Relaxed structures from a DFT study of these cases:
- trihydrido(trimethylamine)aluminium adsorbed on a full inhibitor layer of aniline (bound by aniline → C6H6N* + ½ H2; 1.9 per nm²) on bare Ru(0001)
- the reaction AlH3(NMe3) → AlH2(NMe3)* + H* (AlH3(NMe3) = trihydrido(trimethylamine)aluminium) at a full inhibitor layer of aniline (bound by aniline → C6H6N* + ½ H2; 1.9 per nm²) on bare Ru(0001)
- trihydrido(trimethylamine)aluminium adsorbed on a full inhibitor layer of aniline (bound by aniline → C6H6N* + ½ H2; 1.9 per nm²), less one molecule per cell, on bare Ru(0001)
- the reaction AlH3(NMe3) → AlH2(NMe3)* + H* (AlH3(NMe3) = trihydrido(trimethylamine)aluminium) at a full inhibitor layer of aniline (bound by aniline → C6H6N* + ½ H2; 1.9 per nm²), less one molecule per cell, on bare Ru(0001)

They can include metastable forms and reference structures, such as a clean host or a free molecule. Learned potentials proposed many of the starting structures, and made any amorphous part.

A slab (AlC21H30N4Ru100), relaxed in r2SCAN+rVV10 with the first 50 atoms held:
156
Lattice="13.485 0 0 -6.7425 11.6784 0 0 0 25" pbc="T T F"
Ru 0 1.557 6
Ru 2.697 1.557 6
Ru 5.394 1.557 6
Ru 8.091 1.557 6
Ru 10.788 1.557 6
Ru -1.349 3.893 6
Ru 1.348 3.893 6
Ru 4.045 3.893 6
Ru 6.742 3.893 6
Ru 9.439 3.893 6
Ru -2.697 6.229 6
Ru 0 6.229 6
Ru 2.697 6.229 6
Ru 5.394 6.229 6
Ru 8.091 6.229 6
Ru -4.046 8.564 6
Ru -1.349 8.564 6
Ru 1.348 8.564 6
Ru 4.045 8.564 6
Ru 6.742 8.564 6
Ru -5.394 10.9 6
Ru -2.697 10.9 6
Ru 0 10.9 6
Ru 2.697 10.9 6
Ru 5.394 10.9 6
Ru 1.348 0.779 8.126
Ru 4.045 0.779 8.126
Ru 6.742 0.779 8.126
Ru 9.439 0.779 8.126
Ru 12.136 0.779 8.126
Ru 0 3.114 8.126
Ru 2.697 3.114 8.126
Ru 5.394 3.114 8.126
Ru 8.091 3.114 8.126
Ru 10.788 3.114 8.126
Ru -1.349 5.45 8.126
Ru 1.348 5.45 8.126
Ru 4.045 5.45 8.126
Ru 6.742 5.45 8.126
Ru 9.439 5.45 8.126
Ru -2.697 7.786 8.126
Ru 0 7.786 8.126
Ru 2.697 7.786 8.126
Ru 5.394 7.786 8.126
Ru 8.091 7.786 8.126
Ru -4.046 10.121 8.126
Ru -1.349 10.121 8.126
Ru 1.348 10.121 8.126
Ru 4.045 10.121 8.126
Ru 6.742 10.121 8.126
Ru 2.683 1.564 10.236
Ru -1.349 3.899 10.229
Ru 1.343 3.903 10.248
Ru 4.052 3.895 10.247
Ru 6.744 3.884 10.247
Ru 9.441 3.897 10.242
Ru 5.4 6.224 10.223
Ru -1.345 8.56 10.235
Ru 4.036 8.557 10.238
Ru 6.748 8.56 10.242
Ru -2.696 10.899 10.225
Ru 2.698 10.905 10.247
Ru 5.394 1.549 10.259
Ru 8.087 1.545 10.26
Ru 10.8 1.549 10.252
Ru -0.009 1.554 10.26
Ru -2.704 6.235 10.261
Ru -0.003 6.217 10.271
Ru 2.695 6.235 10.268
Ru 8.085 6.231 10.271
Ru -4.046 8.561 10.262
Ru 1.353 8.56 10.256
Ru -5.385 10.903 10.257
Ru 0.002 10.91 10.276
Ru 5.405 10.91 10.252
Ru 12.185 0.745 12.302
Ru 1.339 0.771 12.307
Ru 4.01 0.841 12.303
Ru 0.034 3.093 12.325
Ru 2.701 3.13 12.261
Ru 5.409 3.123 12.289
Ru 8.114 3.108 12.264
Ru 10.794 3.123 12.32
Ru 4.052 5.443 12.321
Ru 6.787 5.384 12.345
Ru 9.455 5.456 12.289
Ru -2.684 7.794 12.286
Ru 0.011 7.798 12.277
Ru 2.671 7.794 12.29
Ru 5.412 7.784 12.294
Ru -4.058 10.118 12.327
Ru -1.346 10.105 12.328
Ru 4.14 10.083 12.345
Ru 6.747 10.154 12.275
Ru 6.722 0.82 12.352
Ru 9.439 0.853 12.366
Ru -1.367 5.507 12.353
Ru 1.371 5.472 12.355
Ru 8.106 7.779 12.356
Ru 1.315 10.067 12.375
H 4.361 10.011 14.025
H 9.356 1.002 14.08
H 1.258 9.958 14.104
Al 2.789 10.885 14.166
C 2.74 0.128 14.368
C 5.232 0.123 14.431
C 3.985 0.85 14.436
C -1.151 2.63 14.423
C -2.42 4.739 14.44
C 5.652 4.659 14.414
C 4.335 6.734 14.422
C 6.832 6.856 14.444
C 5.544 7.524 14.419
N 6.393 0.848 14.491
C 0.089 3.348 14.46
C 11.066 3.303 14.466
C 0.069 4.8 14.459
C 4.371 5.311 14.477
C 6.872 5.412 14.496
C -1.204 5.491 14.502
N 1.256 5.46 14.515
N 7.951 7.635 14.503
C -2.813 9.665 14.461
C -1.54 10.343 14.465
C -4.046 10.376 14.483
H 1.826 0.674 14.629
H 7.146 0.215 14.74
H 12.361 1.571 14.681
H 5.71 3.597 14.676
H 10.141 5.244 14.722
H 1.08 6.445 14.72
H 3.402 7.221 14.7
H 4 1.859 14.836
H 3.498 4.785 14.847
H 8.75 7.054 14.759
H 5.535 8.52 14.847
H -2.831 8.615 14.756
H -4.939 9.871 14.829
H 10.205 2.79 14.879
H 0.975 2.882 14.88
H 7.769 4.931 14.875
H -1.215 6.505 14.892
H -0.69 9.834 14.907
H 5.048 11.042 16.03
H 3.859 8.932 16.192
N 2.951 10.838 16.181
H 10.903 0.883 16.284
H 2.085 8.918 16.289
H 8.485 0.869 16.48
C 2.99 9.424 16.626
H 0.895 10.996 16.632
C 4.218 11.509 16.561
C 1.822 11.526 16.85
H 4.372 11.423 17.641
H 3.053 9.381 17.717
H 1.987 11.534 17.932

A slab (AlC21H30N4Ru100), relaxed in r2SCAN+rVV10 with the first 50 atoms held:
156
Lattice="13.485 0 0 -6.7425 11.6784 0 0 0 25" pbc="T T F"
Ru 0 1.557 6
Ru 2.697 1.557 6
Ru 5.394 1.557 6
Ru 8.091 1.557 6
Ru 10.788 1.557 6
Ru -1.349 3.893 6
Ru 1.348 3.893 6
Ru 4.045 3.893 6
Ru 6.742 3.893 6
Ru 9.439 3.893 6
Ru -2.697 6.229 6
Ru 0 6.229 6
Ru 2.697 6.229 6
Ru 5.394 6.229 6
Ru 8.091 6.229 6
Ru -4.046 8.564 6
Ru -1.349 8.564 6
Ru 1.348 8.564 6
Ru 4.045 8.564 6
Ru 6.742 8.564 6
Ru -5.394 10.9 6
Ru -2.697 10.9 6
Ru 0 10.9 6
Ru 2.697 10.9 6
Ru 5.394 10.9 6
Ru 1.348 0.779 8.126
Ru 4.045 0.779 8.126
Ru 6.742 0.779 8.126
Ru 9.439 0.779 8.126
Ru 12.136 0.779 8.126
Ru 0 3.114 8.126
Ru 2.697 3.114 8.126
Ru 5.394 3.114 8.126
Ru 8.091 3.114 8.126
Ru 10.788 3.114 8.126
Ru -1.349 5.45 8.126
Ru 1.348 5.45 8.126
Ru 4.045 5.45 8.126
Ru 6.742 5.45 8.126
Ru 9.439 5.45 8.126
Ru -2.697 7.786 8.126
Ru 0 7.786 8.126
Ru 2.697 7.786 8.126
Ru 5.394 7.786 8.126
Ru 8.091 7.786 8.126
Ru -4.046 10.121 8.126
Ru -1.349 10.121 8.126
Ru 1.348 10.121 8.126
Ru 4.045 10.121 8.126
Ru 6.742 10.121 8.126
Ru 8.094 1.543 10.246
Ru 2.694 1.559 10.239
Ru -1.346 3.893 10.234
Ru 1.348 3.901 10.247
Ru 6.732 3.886 10.244
Ru 9.448 3.894 10.239
Ru 5.401 6.232 10.227
Ru -1.349 8.556 10.238
Ru 6.749 8.563 10.245
Ru -2.695 10.909 10.227
Ru 0.003 10.898 10.239
Ru 2.707 10.905 10.242
Ru 0 1.554 10.266
Ru 5.397 1.554 10.266
Ru 10.795 1.563 10.255
Ru 4.055 3.888 10.252
Ru -2.706 6.23 10.267
Ru 0.005 6.215 10.266
Ru 2.7 6.23 10.258
Ru 8.084 6.228 10.273
Ru -4.045 8.564 10.261
Ru 1.351 8.562 10.252
Ru 4.044 8.567 10.25
Ru -5.382 10.903 10.254
Ru 5.399 10.906 10.254
Ru 6.758 0.728 12.334
Ru 12.176 0.733 12.304
Ru 1.363 0.776 12.291
Ru 0.042 3.087 12.34
Ru 2.714 3.125 12.268
Ru 5.395 3.121 12.295
Ru 8.091 3.141 12.319
Ru 10.804 3.12 12.336
Ru 4.056 5.44 12.316
Ru 6.762 5.422 12.348
Ru -1.359 5.5 12.342
Ru 9.455 5.466 12.294
Ru -2.694 7.781 12.286
Ru 0.029 7.811 12.273
Ru 2.671 7.829 12.293
Ru 5.387 7.836 12.307
Ru 8.099 7.805 12.349
Ru -4.03 10.122 12.337
Ru -1.322 10.089 12.298
Ru 1.391 10.074 12.268
Ru 4.055 10.148 12.286
Ru 6.727 10.163 12.282
Ru 9.473 0.747 12.368
Ru 4.028 0.839 12.379
Ru 1.376 5.478 12.353
H 8.172 3.464 13.93
H 9.575 0.614 14.046
C 2.994 0.27 14.448
Al 8.129 1.694 14.416
C -1.065 2.605 14.434
C -2.403 4.675 14.446
C 4.271 6.954 14.394
C 6.754 7.081 14.443
C 5.47 7.75 14.44
C -2.879 9.647 14.44
C -1.522 10.151 14.449
N 6.742 0.353 14.548
C 4.326 0.809 14.511
C 11.132 3.243 14.479
C 0.147 3.363 14.468
C 0.078 4.815 14.453
C 5.581 4.883 14.461
C -1.213 5.469 14.493
N 1.247 5.504 14.5
C 4.302 5.525 14.471
C 6.794 5.635 14.502
N 7.896 7.825 14.487
C -3.994 10.525 14.493
C -1.299 11.579 14.461
H 12.467 1.555 14.721
H 10.141 5.147 14.732
H 1.057 6.485 14.713
H 3.331 7.44 14.656
H -3.031 8.613 14.742
H 0.607 11.228 14.739
H 2.179 0.919 14.763
H 5.632 3.833 14.751
H 8.667 7.224 14.782
H 4.494 1.794 14.93
H 1.051 2.935 14.887
H 3.426 5.015 14.854
H 7.686 5.177 14.913
H -1.256 6.48 14.887
H 5.436 8.753 14.853
H -0.745 9.525 14.879
H -4.939 10.149 14.867
H 10.332 2.724 14.992
H 3.145 9.558 15.127
H 1.559 9.119 15.765
H 4.242 11.526 15.838
H 8.439 2.201 15.902
C 2.514 9.591 16.02
N 2.308 10.975 16.397
C 3.586 11.595 16.71
H 2.991 8.998 16.822
H 10.175 0.969 16.953
H 0.423 10.641 17.243
C 1.382 11.093 17.51
H 4.083 11.1 17.562
H 7.958 0.47 17.732
H 1.757 10.593 18.42

A slab (AlC21H30N4Ru100), relaxed in r2SCAN+rVV10 with the first 50 atoms held:
156
Lattice="13.485 0 0 -6.7425 11.6784 0 0 0 25" pbc="T T F"
Ru 0 1.557 6
Ru 2.697 1.557 6
Ru 5.394 1.557 6
Ru 8.091 1.557 6
Ru 10.788 1.557 6
Ru -1.349 3.893 6
Ru 1.348 3.893 6
Ru 4.045 3.893 6
Ru 6.742 3.893 6
Ru 9.439 3.893 6
Ru -2.697 6.229 6
Ru 0 6.229 6
Ru 2.697 6.229 6
Ru 5.394 6.229 6
Ru 8.091 6.229 6
Ru -4.046 8.564 6
Ru -1.349 8.564 6
Ru 1.348 8.564 6
Ru 4.045 8.564 6
Ru 6.742 8.564 6
Ru -5.394 10.9 6
Ru -2.697 10.9 6
Ru 0 10.9 6
Ru 2.697 10.9 6
Ru 5.394 10.9 6
Ru 1.348 0.779 8.126
Ru 4.045 0.779 8.126
Ru 6.742 0.779 8.126
Ru 9.439 0.779 8.126
Ru 12.136 0.779 8.126
Ru 0 3.114 8.126
Ru 2.697 3.114 8.126
Ru 5.394 3.114 8.126
Ru 8.091 3.114 8.126
Ru 10.788 3.114 8.126
Ru -1.349 5.45 8.126
Ru 1.348 5.45 8.126
Ru 4.045 5.45 8.126
Ru 6.742 5.45 8.126
Ru 9.439 5.45 8.126
Ru -2.697 7.786 8.126
Ru 0 7.786 8.126
Ru 2.697 7.786 8.126
Ru 5.394 7.786 8.126
Ru 8.091 7.786 8.126
Ru -4.046 10.121 8.126
Ru -1.349 10.121 8.126
Ru 1.348 10.121 8.126
Ru 4.045 10.121 8.126
Ru 6.742 10.121 8.126
Ru 2.688 1.564 10.239
Ru 10.802 1.551 10.248
Ru -1.35 3.9 10.227
Ru 1.345 3.901 10.249
Ru 4.056 3.897 10.249
Ru 9.442 3.897 10.243
Ru 5.401 6.225 10.225
Ru -1.348 8.557 10.231
Ru 4.041 8.556 10.241
Ru 6.749 8.559 10.244
Ru -2.701 10.904 10.224
Ru 2.691 10.902 10.243
Ru -0.005 1.555 10.262
Ru 5.396 1.551 10.262
Ru 8.087 1.551 10.257
Ru 6.746 3.885 10.251
Ru -2.702 6.237 10.259
Ru -0.002 6.215 10.265
Ru 2.699 6.232 10.272
Ru 8.087 6.231 10.272
Ru -4.046 8.562 10.262
Ru 1.355 8.562 10.25
Ru -5.383 10.904 10.258
Ru 0.005 10.915 10.259
Ru 5.408 10.91 10.254
Ru 12.192 0.748 12.3
Ru 1.344 0.775 12.307
Ru 4.021 0.84 12.314
Ru 0.035 3.096 12.32
Ru 2.705 3.128 12.264
Ru 5.413 3.121 12.294
Ru 8.112 3.109 12.267
Ru 10.796 3.122 12.322
Ru 4.056 5.442 12.323
Ru 6.789 5.39 12.346
Ru -1.363 5.51 12.348
Ru 9.458 5.455 12.291
Ru -2.68 7.795 12.285
Ru 0.007 7.801 12.289
Ru 2.683 7.795 12.308
Ru 5.412 7.789 12.301
Ru -4.051 10.117 12.333
Ru -1.342 10.11 12.302
Ru 4.137 10.097 12.337
Ru 6.751 10.156 12.278
Ru 6.737 0.811 12.361
Ru 9.443 0.847 12.354
Ru 1.373 5.458 12.35
Ru 8.111 7.782 12.356
Ru 1.321 10.089 12.369
H 1.26 8.669 13.464
H 4.384 10.103 14.021
H 9.488 1.023 14.05
Al 2.761 10.889 14.165
C 2.781 0.129 14.383
C 5.272 0.071 14.446
C -1.224 2.632 14.429
C 5.632 4.702 14.416
C -2.439 4.773 14.433
C 4.353 6.8 14.443
C 6.849 6.877 14.448
C 5.573 7.565 14.431
C -2.819 9.64 14.443
C -1.531 10.294 14.444
C 4.04 0.825 14.451
N 6.449 0.761 14.531
C 0.036 3.322 14.457
C 11.015 3.337 14.472
C 0.05 4.775 14.455
N 1.251 5.41 14.509
C 4.362 5.374 14.485
C 6.867 5.432 14.495
C -1.205 5.497 14.497
N 7.979 7.638 14.505
C -4.035 10.377 14.488
H 1.879 0.691 14.647
H 7.187 0.071 14.69
H 12.259 1.574 14.698
H 5.67 3.639 14.674
H 10.134 5.299 14.716
H 1.094 6.396 14.722
H 3.432 7.307 14.729
H -2.855 8.589 14.733
H 8.77 7.044 14.75
H 5.583 8.569 14.837
H -4.935 9.889 14.841
H 4.075 1.83 14.859
H 0.906 2.837 14.889
H 10.135 2.849 14.872
H 3.482 4.861 14.853
H 7.754 4.936 14.879
H -1.192 6.512 14.883
H -0.682 9.756 14.851
H 1.864 8.954 16.24
N 2.77 10.864 16.209
H 8.308 0.926 16.347
H 4.877 11.033 16.295
H 4.258 9.374 16.377
H 0.741 10.316 16.426
H 10.057 1.21 16.46
C 1.724 9.933 16.699
C 4.089 10.4 16.703
C 9.246 0.544 16.751
H 9.189 0.492 17.842
H 1.791 9.846 17.787
H 4.106 10.444 17.796

A slab (AlC21H30N4Ru100), relaxed in r2SCAN+rVV10 with the first 50 atoms held:
156
Lattice="13.485 0 0 -6.7425 11.6784 0 0 0 25" pbc="T T F"
Ru 0 1.557 6
Ru 2.697 1.557 6
Ru 5.394 1.557 6
Ru 8.091 1.557 6
Ru 10.788 1.557 6
Ru -1.349 3.893 6
Ru 1.348 3.893 6
Ru 4.045 3.893 6
Ru 6.742 3.893 6
Ru 9.439 3.893 6
Ru -2.697 6.229 6
Ru 0 6.229 6
Ru 2.697 6.229 6
Ru 5.394 6.229 6
Ru 8.091 6.229 6
Ru -4.046 8.564 6
Ru -1.349 8.564 6
Ru 1.348 8.564 6
Ru 4.045 8.564 6
Ru 6.742 8.564 6
Ru -5.394 10.9 6
Ru -2.697 10.9 6
Ru 0 10.9 6
Ru 2.697 10.9 6
Ru 5.394 10.9 6
Ru 1.348 0.779 8.126
Ru 4.045 0.779 8.126
Ru 6.742 0.779 8.126
Ru 9.439 0.779 8.126
Ru 12.136 0.779 8.126
Ru 0 3.114 8.126
Ru 2.697 3.114 8.126
Ru 5.394 3.114 8.126
Ru 8.091 3.114 8.126
Ru 10.788 3.114 8.126
Ru -1.349 5.45 8.126
Ru 1.348 5.45 8.126
Ru 4.045 5.45 8.126
Ru 6.742 5.45 8.126
Ru 9.439 5.45 8.126
Ru -2.697 7.786 8.126
Ru 0 7.786 8.126
Ru 2.697 7.786 8.126
Ru 5.394 7.786 8.126
Ru 8.091 7.786 8.126
Ru -4.046 10.121 8.126
Ru -1.349 10.121 8.126
Ru 1.348 10.121 8.126
Ru 4.045 10.121 8.126
Ru 6.742 10.121 8.126
Ru 2.684 1.565 10.238
Ru -1.348 3.9 10.23
Ru 1.343 3.905 10.248
Ru 4.054 3.895 10.247
Ru 6.745 3.884 10.248
Ru 9.443 3.899 10.244
Ru 5.4 6.221 10.221
Ru -1.343 8.561 10.236
Ru 4.031 8.56 10.228
Ru 6.752 8.559 10.24
Ru -5.38 10.904 10.246
Ru -2.694 10.898 10.223
Ru 2.708 10.898 10.247
Ru 5.409 10.908 10.243
Ru 8.086 1.546 10.261
Ru -0.008 1.556 10.258
Ru 5.395 1.55 10.26
Ru 10.798 1.554 10.255
Ru -2.705 6.234 10.262
Ru -0.003 6.218 10.273
Ru 2.697 6.233 10.267
Ru 8.086 6.23 10.271
Ru -4.046 8.561 10.261
Ru 1.352 8.555 10.255
Ru 0.001 10.91 10.273
Ru 1.353 0.779 12.3
Ru 4.01 0.842 12.303
Ru 12.176 0.751 12.315
Ru 0.036 3.093 12.326
Ru 2.701 3.133 12.261
Ru 5.408 3.125 12.289
Ru 8.114 3.107 12.268
Ru 10.792 3.122 12.325
Ru 4.051 5.445 12.324
Ru 6.786 5.387 12.347
Ru -1.366 5.507 12.349
Ru 9.453 5.456 12.292
Ru -2.686 7.794 12.285
Ru 0.01 7.8 12.277
Ru 2.68 7.809 12.296
Ru 5.403 7.789 12.284
Ru -4.063 10.119 12.322
Ru -1.347 10.108 12.33
Ru 4.121 10.08 12.339
Ru 6.75 10.146 12.286
Ru 6.72 0.821 12.354
Ru 9.434 0.84 12.361
Ru 1.369 5.476 12.356
Ru 8.104 7.781 12.355
Ru 1.315 10.074 12.37
H 5.33 10.761 13.458
H 9.343 0.957 14.084
H 1.195 10.032 14.096
Al 2.799 10.832 14.167
C 2.737 0.137 14.362
C 5.23 0.125 14.432
C 3.984 0.855 14.435
C -1.144 2.627 14.431
C -2.43 4.726 14.443
C 5.654 4.663 14.418
C 4.317 6.726 14.415
C 6.81 6.875 14.444
C 5.517 7.531 14.41
N 6.391 0.85 14.492
C 11.068 3.291 14.473
C 0.09 3.356 14.461
C 0.059 4.808 14.458
C 4.366 5.304 14.478
C 6.865 5.431 14.498
C -1.219 5.488 14.5
N 1.243 5.475 14.514
N 7.927 7.658 14.501
C -2.821 9.671 14.459
C -1.546 10.345 14.466
C -4.052 10.384 14.477
H 1.824 0.685 14.624
H 7.147 0.22 14.743
H 12.377 1.572 14.699
H 5.722 3.604 14.682
H 10.127 5.226 14.721
H 1.061 6.46 14.715
H 3.378 7.206 14.686
H 4.001 1.863 14.836
H 8.726 7.08 14.765
H 5.488 8.537 14.817
H -2.843 8.621 14.755
H -4.948 9.882 14.823
H 10.21 2.771 14.885
H 0.98 2.899 14.883
H 3.498 4.772 14.851
H 7.766 4.96 14.879
H -1.239 6.502 14.889
H -0.701 9.834 14.915
H 5.086 10.947 16
H 3.863 8.858 16.177
N 2.988 10.779 16.177
H 10.969 0.802 16.264
H 2.09 8.873 16.288
H 8.552 0.83 16.481
C 4.271 11.428 16.541
C 3.006 9.364 16.619
H 0.939 10.972 16.645
C 1.876 11.487 16.854
H 4.435 11.34 17.619
H 3.076 9.319 17.71
H 2.05 11.497 17.934

A slab (AlC21H30N4Ru100), relaxed in r2SCAN+rVV10 with the first 50 atoms held:
156
Lattice="13.485 0 0 -6.7425 11.6784 0 0 0 25" pbc="T T F"
Ru 0 1.557 6
Ru 2.697 1.557 6
Ru 5.394 1.557 6
Ru 8.091 1.557 6
Ru 10.788 1.557 6
Ru -1.349 3.893 6
Ru 1.348 3.893 6
Ru 4.045 3.893 6
Ru 6.742 3.893 6
Ru 9.439 3.893 6
Ru -2.697 6.229 6
Ru 0 6.229 6
Ru 2.697 6.229 6
Ru 5.394 6.229 6
Ru 8.091 6.229 6
Ru -4.046 8.564 6
Ru -1.349 8.564 6
Ru 1.348 8.564 6
Ru 4.045 8.564 6
Ru 6.742 8.564 6
Ru -5.394 10.9 6
Ru -2.697 10.9 6
Ru 0 10.9 6
Ru 2.697 10.9 6
Ru 5.394 10.9 6
Ru 1.348 0.779 8.126
Ru 4.045 0.779 8.126
Ru 6.742 0.779 8.126
Ru 9.439 0.779 8.126
Ru 12.136 0.779 8.126
Ru 0 3.114 8.126
Ru 2.697 3.114 8.126
Ru 5.394 3.114 8.126
Ru 8.091 3.114 8.126
Ru 10.788 3.114 8.126
Ru -1.349 5.45 8.126
Ru 1.348 5.45 8.126
Ru 4.045 5.45 8.126
Ru 6.742 5.45 8.126
Ru 9.439 5.45 8.126
Ru -2.697 7.786 8.126
Ru 0 7.786 8.126
Ru 2.697 7.786 8.126
Ru 5.394 7.786 8.126
Ru 8.091 7.786 8.126
Ru -4.046 10.121 8.126
Ru -1.349 10.121 8.126
Ru 1.348 10.121 8.126
Ru 4.045 10.121 8.126
Ru 6.742 10.121 8.126
Ru 2.688 1.562 10.239
Ru 10.803 1.554 10.247
Ru -1.348 3.901 10.229
Ru 1.343 3.905 10.249
Ru 4.055 3.895 10.248
Ru 9.443 3.895 10.244
Ru 5.401 6.221 10.223
Ru -1.339 8.56 10.237
Ru 4.035 8.555 10.218
Ru 6.753 8.553 10.241
Ru -2.693 10.902 10.226
Ru 2.712 10.895 10.239
Ru 5.404 10.908 10.242
Ru 8.086 1.545 10.257
Ru -0.002 1.556 10.265
Ru 5.394 1.55 10.265
Ru 6.746 3.885 10.251
Ru -2.703 6.234 10.259
Ru 0.001 6.219 10.271
Ru 2.698 6.23 10.27
Ru 8.087 6.232 10.272
Ru -4.045 8.563 10.261
Ru 1.352 8.554 10.257
Ru -5.38 10.903 10.254
Ru 0.003 10.913 10.271
Ru 12.149 0.731 12.318
Ru 1.354 0.79 12.319
Ru 4.015 0.84 12.322
Ru 9.44 0.832 12.348
Ru 0.03 3.111 12.315
Ru 2.696 3.126 12.263
Ru 5.405 3.124 12.293
Ru 8.113 3.106 12.268
Ru 10.793 3.122 12.324
Ru 4.052 5.442 12.323
Ru 6.787 5.392 12.343
Ru 9.46 5.454 12.292
Ru -2.683 7.802 12.281
Ru 0.018 7.801 12.279
Ru 2.684 7.809 12.297
Ru 5.398 7.804 12.292
Ru -4.043 10.118 12.328
Ru -1.338 10.106 12.326
Ru 4.114 10.081 12.287
Ru 6.725 10.127 12.287
Ru 6.732 0.818 12.358
Ru -1.372 5.514 12.358
Ru 1.367 5.465 12.358
Ru 8.108 7.786 12.354
Ru 1.337 10.083 12.362
H 6.738 11.664 13.393
H 9.313 0.993 14.036
H 1.258 10.048 14.073
Al 2.882 10.857 14.168
C 2.812 0.151 14.412
C 5.624 4.721 14.422
C -2.468 4.856 14.409
C 4.335 6.813 14.422
C 6.83 6.904 14.443
C 5.551 7.586 14.418
C 5.301 0.089 14.452
C 4.068 0.841 14.463
N 6.47 0.793 14.522
C -1.308 2.687 14.463
C -0.029 3.342 14.458
C 10.952 3.417 14.478
C 0.023 4.794 14.459
N 1.24 5.4 14.514
C 4.351 5.387 14.481
C -1.214 5.546 14.499
C 6.854 5.458 14.494
N 7.958 7.67 14.501
C -2.793 9.66 14.452
C -1.506 10.311 14.468
C -4.01 10.398 14.485
H 7.218 0.133 14.721
H 1.92 0.716 14.688
H 12.151 1.635 14.738
H 5.668 3.661 14.685
H 10.117 5.406 14.688
H 1.112 6.388 14.739
H 3.41 7.323 14.695
H -2.833 8.608 14.738
H 8.748 7.081 14.762
H 5.546 8.602 14.795
H -4.914 9.909 14.83
H 4.108 1.85 14.86
H 0.828 2.835 14.889
H 10.054 2.955 14.87
H 3.473 4.873 14.856
H 7.744 4.967 14.879
H -1.178 6.562 14.885
H -0.667 9.771 14.891
H 5.045 10.984 16.147
N 2.931 10.89 16.21
H 1.986 9.006 16.336
H 8.514 0.976 16.38
H 10.271 1.229 16.358
H 4.377 9.358 16.357
H 0.904 10.397 16.542
C 4.266 10.403 16.642
C 9.472 0.588 16.727
C 1.891 9.999 16.776
H 4.357 10.499 17.728
H 9.494 0.572 17.822
H 2.012 9.934 17.861

A slab (AlC15H24N3Ru100), relaxed in r2SCAN+rVV10 with the first 50 atoms held:
143
Lattice="13.485 0 0 -6.7425 11.6784 0 0 0 25" pbc="T T F"
Ru 0 1.557 6
Ru 2.697 1.557 6
Ru 5.394 1.557 6
Ru 8.091 1.557 6
Ru 10.788 1.557 6
Ru -1.349 3.893 6
Ru 1.348 3.893 6
Ru 4.045 3.893 6
Ru 6.742 3.893 6
Ru 9.439 3.893 6
Ru -2.697 6.229 6
Ru 0 6.229 6
Ru 2.697 6.229 6
Ru 5.394 6.229 6
Ru 8.091 6.229 6
Ru -4.046 8.564 6
Ru -1.349 8.564 6
Ru 1.348 8.564 6
Ru 4.045 8.564 6
Ru 6.742 8.564 6
Ru -5.394 10.9 6
Ru -2.697 10.9 6
Ru 0 10.9 6
Ru 2.697 10.9 6
Ru 5.394 10.9 6
Ru 1.348 0.779 8.126
Ru 4.045 0.779 8.126
Ru 6.742 0.779 8.126
Ru 9.439 0.779 8.126
Ru 12.136 0.779 8.126
Ru 0 3.114 8.126
Ru 2.697 3.114 8.126
Ru 5.394 3.114 8.126
Ru 8.091 3.114 8.126
Ru 10.788 3.114 8.126
Ru -1.349 5.45 8.126
Ru 1.348 5.45 8.126
Ru 4.045 5.45 8.126
Ru 6.742 5.45 8.126
Ru 9.439 5.45 8.126
Ru -2.697 7.786 8.126
Ru 0 7.786 8.126
Ru 2.697 7.786 8.126
Ru 5.394 7.786 8.126
Ru 8.091 7.786 8.126
Ru -4.046 10.121 8.126
Ru -1.349 10.121 8.126
Ru 1.348 10.121 8.126
Ru 4.045 10.121 8.126
Ru 6.742 10.121 8.126
Ru 10.797 1.558 10.241
Ru -1.336 3.891 10.241
Ru 1.351 3.9 10.25
Ru 4.051 3.892 10.245
Ru 9.433 3.895 10.24
Ru 5.39 6.228 10.225
Ru -1.347 8.558 10.249
Ru -5.395 10.904 10.243
Ru -2.695 10.902 10.226
Ru 2.711 10.898 10.245
Ru 5.393 10.896 10.239
Ru 5.391 1.55 10.264
Ru -0.006 1.568 10.262
Ru 2.69 1.562 10.253
Ru 8.093 1.561 10.261
Ru 6.743 3.883 10.252
Ru -2.695 6.232 10.254
Ru 0.006 6.23 10.264
Ru 2.7 6.233 10.252
Ru 8.086 6.24 10.268
Ru -4.041 8.562 10.263
Ru 1.348 8.564 10.258
Ru 4.041 8.565 10.251
Ru 6.75 8.558 10.256
Ru 0 10.907 10.255
Ru 1.347 0.82 12.3
Ru 4.025 0.826 12.323
Ru 0.054 3.143 12.301
Ru 2.654 3.138 12.279
Ru 5.408 3.116 12.293
Ru 8.108 3.12 12.279
Ru 1.321 5.443 12.299
Ru 4.027 5.435 12.34
Ru 6.772 5.412 12.32
Ru -1.317 5.481 12.301
Ru 9.467 5.46 12.281
Ru -2.664 7.734 12.303
Ru 0.033 7.758 12.298
Ru 2.657 7.823 12.311
Ru 5.389 7.818 12.316
Ru -4.054 10.127 12.318
Ru -1.32 10.09 12.324
Ru 1.388 10.077 12.283
Ru 4.041 10.116 12.285
Ru 6.735 10.126 12.276
Ru 9.391 0.729 12.359
Ru 12.232 0.718 12.387
Ru 6.749 0.808 12.351
Ru 10.797 3.227 12.369
Ru 8.111 7.789 12.361
H 9.28 0.594 14.045
H 10.864 3.465 14.04
H 12.401 0.638 14.083
Al 10.81 1.596 14.138
C 2.919 0.052 14.41
C 5.486 4.815 14.433
C 6.785 6.947 14.445
C 4.291 6.964 14.431
C -2.636 9.583 14.44
C 5.412 0.031 14.451
N 6.577 0.737 14.506
C 4.163 0.765 14.461
C 4.246 5.534 14.494
C 6.748 5.499 14.475
C 5.534 7.683 14.452
N 7.951 7.651 14.499
C -3.874 10.299 14.472
C -1.37 10.257 14.477
H 7.347 0.1 14.714
H 2.013 0.604 14.67
H 5.485 3.756 14.701
H 8.718 7.02 14.736
H 3.385 7.51 14.699
H -2.653 8.524 14.704
H -4.759 9.79 14.836
H 4.185 1.772 14.864
H 3.362 5.047 14.89
H 7.622 4.975 14.853
H 5.563 8.689 14.859
H -0.504 9.732 14.869
H 8.609 1.918 16.049
N 10.71 1.66 16.12
H 9.553 3.419 16.113
H -1.526 3.357 16.217
H 4.8 11.414 16.349
H 3.029 11.456 16.258
H -0.686 1.804 16.363
C 9.479 2.402 16.496
C 11.906 2.358 16.649
C 10.651 0.281 16.659
H 9.38 2.421 17.585
H 11.844 2.425 17.739
H 10.595 0.312 17.751
